Relaxed structures from a DFT study of SiH3(NMe2) adsorbed on chlorinated monoclinic HfO2(-111), with 2.3 terminal Cl and 6.9 bridging Cl per nm²

They can include metastable forms and reference structures, such as a clean host or a free molecule. Learned potentials proposed many of the starting structures, and made any amorphous part.

A slab (C2Cl24H9Hf36NO60Si), relaxed in r2SCAN+rVV10 with the first 42 atoms held:
133
Lattice="11.8704 0 0 -4.9449 11.0328 0 0 0 32" pbc="T T F"
Cl 4.511 2.11 5
Cl -1.092 5.788 5.001
Cl 5.171 9.465 5
Cl -0.351 2.509 5.469
Cl 5.913 6.187 5.468
Cl 0.31 9.863 5.469
Cl 7.944 3.608 5.684
Cl 2.34 7.286 5.684
Cl -3.265 10.963 5.684
Cl 7.888 0.628 5.99
Cl 2.283 4.305 5.99
Cl -3.322 7.982 5.99
O 10.39 0.469 7.192
Hf 9.594 2.335 7.177
O 4.785 4.146 7.191
Hf 3.989 6.012 7.177
O -0.821 7.824 7.192
Hf -1.616 9.69 7.177
Hf 3.752 2.41 7.281
Hf -1.853 6.087 7.281
Hf 4.412 9.765 7.281
O 4.139 0.48 7.472
O -1.466 4.158 7.473
O 4.799 7.835 7.473
Hf 6.124 0.074 7.667
Hf 0.519 3.752 7.667
Hf 6.784 7.429 7.666
O 1.78 2.051 7.759
O 8.045 5.729 7.76
O 2.44 9.406 7.759
Hf 0.452 0.42 7.875
Hf 6.717 4.098 7.874
Hf 1.112 7.775 7.874
O 5.896 2.092 8.122
O 0.29 5.77 8.122
O 6.556 9.447 8.122
O -0.585 2.196 8.509
O 5.681 5.873 8.509
O 0.076 9.551 8.509
O 8.383 2.891 8.671
O 2.777 6.569 8.671
O -2.828 10.246 8.671
O 3.76 2.921 9.387
O -1.846 6.598 9.389
O 4.42 10.275 9.388
O 6.624 0.189 9.747
O 1.019 3.868 9.748
O 7.285 7.545 9.748
O 0.229 0.289 9.986
O 6.495 3.967 9.985
O 0.889 7.644 9.986
Hf 5.439 2.032 10.283
Hf -0.167 5.71 10.283
Hf 6.099 9.387 10.283
O 4.191 0.409 10.45
O -1.413 4.087 10.45
O 4.853 7.764 10.451
Hf -0.274 2.316 10.625
Hf 5.993 5.992 10.623
Hf 0.387 9.67 10.622
Hf 8.528 3.477 10.667
Hf 2.923 7.155 10.666
Hf -2.683 10.832 10.667
O 9.672 1.691 10.83
O 4.067 5.369 10.829
O -1.538 9.046 10.828
Hf 8.429 0.061 10.98
Hf 2.825 3.739 10.98
Hf -2.781 7.417 10.981
O 1.753 1.821 11.295
O 8.02 5.497 11.296
O 2.416 9.175 11.295
O 7.239 1.909 11.514
O 1.634 5.586 11.515
O -3.972 9.263 11.518
O 4.496 2.841 11.882
O -1.109 6.519 11.884
O 5.158 10.197 11.884
O -0.127 2.904 12.648
O 6.142 6.581 12.644
O 0.54 10.263 12.641
O 8.849 3.586 12.751
O 3.242 7.264 12.75
O -2.366 10.942 12.751
O 7.979 0.001 13.143
O 2.371 3.679 13.145
O -3.234 7.355 13.144
Hf 1.546 1.679 13.411
Hf 7.814 5.353 13.413
Hf 2.208 9.034 13.411
O 0.209 0.057 13.51
O 6.472 3.736 13.503
O 0.869 7.416 13.502
Hf 7.734 2.023 13.568
Hf 2.126 5.701 13.569
Hf -3.477 9.376 13.572
O 9.719 1.622 13.817
O 4.11 5.299 13.811
O -1.492 8.978 13.802
Hf 4.501 3.369 13.989
Hf -1.104 7.045 13.986
Hf 5.161 10.723 13.988
O 3.462 1.63 14.116
O -2.143 5.306 14.122
Hf 4.911 7.12 14.138
O 4.123 8.983 14.117
Hf -0.694 10.799 14.134
Hf -1.352 3.444 14.152
Cl 5.987 1.458 15.258
Cl 0.379 5.153 15.259
Cl 6.646 8.823 15.267
Cl 0.327 2.174 15.606
Cl 6.58 5.847 15.608
Cl 0.97 9.516 15.606
Cl 8.569 3.255 15.797
Cl 2.987 6.932 15.815
Cl -2.616 10.614 15.812
Cl 3.816 3.662 16.292
Cl -1.839 7.356 16.276
Cl 4.443 11.012 16.29
H 1.431 3.893 18.16
H 9.713 2.208 18.279
H 0.416 6.114 18.292
H 8.673 4.436 18.418
H -0.411 2.056 18.483
N -1.137 4.031 18.517
H -2.176 5.849 18.698
C 10.579 2.612 18.811
Si 0.412 4.732 18.833
C 9.565 4.794 18.94
H 10.433 2.42 19.885
H 9.377 4.701 20.021
H 0.752 4.804 20.287

A slab (C2Cl24H9Hf36NO60Si), relaxed in r2SCAN+rVV10 with the first 42 atoms held:
133
Lattice="11.8704 0 0 -4.9449 11.0328 0 0 0 32" pbc="T T F"
Cl 4.511 2.11 5
Cl -1.092 5.788 5.001
Cl 5.171 9.465 5
Cl -0.351 2.509 5.469
Cl 5.913 6.187 5.468
Cl 0.31 9.863 5.469
Cl 7.944 3.608 5.684
Cl 2.34 7.286 5.684
Cl -3.265 10.963 5.684
Cl 7.888 0.628 5.99
Cl 2.283 4.305 5.99
Cl -3.322 7.982 5.99
O 10.39 0.469 7.192
Hf 9.594 2.335 7.177
O 4.785 4.146 7.191
Hf 3.989 6.012 7.177
O -0.821 7.824 7.192
Hf -1.616 9.69 7.177
Hf 3.752 2.41 7.281
Hf -1.853 6.087 7.281
Hf 4.412 9.765 7.281
O 4.139 0.48 7.472
O -1.466 4.158 7.473
O 4.799 7.835 7.473
Hf 6.124 0.074 7.667
Hf 0.519 3.752 7.667
Hf 6.784 7.429 7.666
O 1.78 2.051 7.759
O 8.045 5.729 7.76
O 2.44 9.406 7.759
Hf 0.452 0.42 7.875
Hf 6.717 4.098 7.874
Hf 1.112 7.775 7.874
O 5.896 2.092 8.122
O 0.29 5.77 8.122
O 6.556 9.447 8.122
O -0.585 2.196 8.509
O 5.681 5.873 8.509
O 0.076 9.551 8.509
O 8.383 2.891 8.671
O 2.777 6.569 8.671
O -2.828 10.246 8.671
O 3.761 2.921 9.39
O -1.843 6.6 9.386
O 4.421 10.279 9.378
O 6.62 0.192 9.75
O 1.025 3.866 9.748
O 7.28 7.543 9.743
O 0.23 0.292 9.986
O 6.493 3.97 9.983
O 0.888 7.644 9.989
Hf 5.441 2.033 10.279
Hf -0.162 5.712 10.285
Hf 6.1 9.383 10.274
O -1.407 4.088 10.441
O 4.846 7.763 10.443
O 4.194 0.409 10.453
Hf -0.269 2.314 10.626
Hf 5.989 5.992 10.621
Hf 0.378 9.681 10.649
Hf 8.535 3.489 10.655
Hf 2.919 7.154 10.665
Hf -2.682 10.838 10.675
O 9.676 1.693 10.835
O 4.064 5.366 10.829
O -1.539 9.047 10.845
Hf 8.431 0.062 10.963
Hf 2.823 3.733 10.984
Hf -2.78 7.415 10.973
O 1.76 1.817 11.301
O 8.021 5.504 11.286
O 2.403 9.182 11.289
O 7.247 1.921 11.493
O 1.633 5.578 11.522
O -3.973 9.266 11.492
O 4.496 2.829 11.888
O -1.105 6.52 11.885
O 5.146 10.177 11.871
O -0.113 2.913 12.641
O 6.142 6.587 12.637
O 8.869 3.609 12.736
O 3.235 7.261 12.749
O 0.504 10.252 12.702
O -2.356 10.942 12.766
O 7.989 0.011 13.119
O -3.224 7.365 13.132
O 2.38 3.663 13.157
Hf 1.553 1.665 13.423
Hf 7.816 5.367 13.405
Hf 2.192 9.043 13.398
O 0.179 0.07 13.454
Hf 7.755 2.038 13.524
O 6.484 3.751 13.475
O 0.868 7.41 13.516
Hf -3.493 9.386 13.543
Hf 2.128 5.692 13.568
O 9.725 1.632 13.815
O 4.112 5.285 13.805
O -1.513 8.986 13.894
Hf 4.516 3.356 13.978
Hf -1.106 7.056 13.997
Hf 5.146 10.724 13.963
Hf -1.345 3.458 14.132
O -2.144 5.322 14.132
Hf 4.896 7.123 14.126
O 4.092 8.988 14.129
O 3.466 1.617 14.179
Hf -0.705 10.788 14.283
Cl 6.082 1.479 15.208
Cl 6.606 8.783 15.204
Cl 0.389 5.148 15.266
Cl 0.309 2.188 15.605
Cl 6.584 5.835 15.596
Cl 1.095 9.496 15.623
Cl -2.884 10.594 15.738
Cl 8.617 3.276 15.814
Cl 3.02 6.883 15.835
Cl 3.891 3.649 16.317
Cl -1.756 7.339 16.33
Cl 4.522 11.027 16.299
H 4.332 0.33 16.455
Si 4.313 0.221 17.981
H 7.284 1.953 18.165
H -1.04 9.858 18.241
H 3.313 1.239 18.365
H 2.694 10.496 18.353
H 5.668 2.6 18.495
N 5.829 0.51 18.672
C 6.395 1.844 18.796
H 1.337 9.506 18.919
C 1.818 10.48 19.009
H 6.691 2.038 19.832
H 2.162 10.598 20.043

A slab (C2Cl24H9Hf36NO60Si), relaxed in r2SCAN+rVV10 with the first 42 atoms held:
133
Lattice="11.8704 0 0 -4.9449 11.0328 0 0 0 32" pbc="T T F"
Cl 4.511 2.11 5
Cl -1.092 5.788 5.001
Cl 5.171 9.465 5
Cl -0.351 2.509 5.469
Cl 5.913 6.187 5.468
Cl 0.31 9.863 5.469
Cl 7.944 3.608 5.684
Cl 2.34 7.286 5.684
Cl -3.265 10.963 5.684
Cl 7.888 0.628 5.99
Cl 2.283 4.305 5.99
Cl -3.322 7.982 5.99
O 10.39 0.469 7.192
Hf 9.594 2.335 7.177
O 4.785 4.146 7.191
Hf 3.989 6.012 7.177
O -0.821 7.824 7.192
Hf -1.616 9.69 7.177
Hf 3.752 2.41 7.281
Hf -1.853 6.087 7.281
Hf 4.412 9.765 7.281
O 4.139 0.48 7.472
O -1.466 4.158 7.473
O 4.799 7.835 7.473
Hf 6.124 0.074 7.667
Hf 0.519 3.752 7.667
Hf 6.784 7.429 7.666
O 1.78 2.051 7.759
O 8.045 5.729 7.76
O 2.44 9.406 7.759
Hf 0.452 0.42 7.875
Hf 6.717 4.098 7.874
Hf 1.112 7.775 7.874
O 5.896 2.092 8.122
O 0.29 5.77 8.122
O 6.556 9.447 8.122
O -0.585 2.196 8.509
O 5.681 5.873 8.509
O 0.076 9.551 8.509
O 8.383 2.891 8.671
O 2.777 6.569 8.671
O -2.828 10.246 8.671
O 3.76 2.921 9.388
O -1.845 6.599 9.388
O 4.419 10.277 9.387
O 6.623 0.191 9.748
O 1.019 3.868 9.748
O 7.284 7.545 9.747
O 0.229 0.289 9.986
O 6.495 3.967 9.985
O 0.889 7.644 9.986
Hf 5.439 2.032 10.283
Hf -0.167 5.71 10.284
Hf 6.098 9.387 10.283
O 4.192 0.409 10.45
O -1.413 4.087 10.451
O 4.851 7.764 10.45
Hf -0.273 2.315 10.623
Hf 5.992 5.993 10.622
Hf 0.386 9.672 10.625
Hf 8.528 3.477 10.667
Hf 2.922 7.155 10.667
Hf -2.683 10.833 10.668
O 9.672 1.691 10.829
O 4.066 5.369 10.828
O -1.538 9.046 10.83
Hf 8.429 0.061 10.981
Hf 2.823 3.74 10.98
Hf -2.782 7.417 10.98
O 1.754 1.819 11.296
O 8.02 5.497 11.295
O 2.413 9.176 11.296
O 7.238 1.909 11.515
O 1.633 5.586 11.517
O -3.972 9.264 11.514
O 4.496 2.842 11.883
O -1.108 6.52 11.884
O 5.155 10.196 11.882
O -0.124 2.904 12.644
O 6.144 6.586 12.64
O 0.532 10.26 12.648
O 8.846 3.587 12.75
O 3.237 7.265 12.751
O -2.363 10.941 12.751
O 7.975 0.002 13.145
O 2.37 3.677 13.143
O -3.232 7.357 13.144
Hf 1.547 1.676 13.412
Hf 7.812 5.356 13.411
Hf 2.205 9.034 13.413
O 0.205 0.059 13.503
O 6.474 3.739 13.502
O 0.867 7.412 13.51
Hf 7.73 2.024 13.569
Hf 2.127 5.699 13.572
Hf -3.478 9.379 13.568
O 9.714 1.622 13.811
O 4.112 5.301 13.8
O -1.493 8.977 13.818
Hf 4.5 3.368 13.985
Hf -1.106 7.046 13.989
Hf 5.16 10.724 13.989
O 3.462 1.628 14.119
Hf -1.355 3.443 14.138
O -2.144 5.306 14.118
Hf 4.91 7.122 14.133
O 4.121 8.985 14.116
Hf -0.693 10.799 14.152
Cl 5.983 1.476 15.259
Cl 0.379 5.146 15.266
Cl 6.645 8.813 15.258
Cl 0.314 2.169 15.608
Cl 6.573 5.838 15.605
Cl 0.984 9.529 15.608
Cl 8.589 3.255 15.814
Cl 2.987 6.937 15.811
Cl -2.646 10.612 15.794
Cl 3.761 3.681 16.272
Cl -1.822 7.337 16.291
Cl 4.471 11.017 16.292
H 6.981 0.194 18.192
H 6.002 2.432 18.289
H -1.587 9.606 18.291
H 2.36 0.83 18.381
N 4.41 0.38 18.52
H 0.155 9.424 18.501
H 3.406 2.219 18.689
Si 5.967 1.057 18.845
C -0.716 9.998 18.823
C 3.25 1.166 18.924
H -0.87 9.816 19.897
H 3.039 1.072 20
H 6.293 1.139 20.302
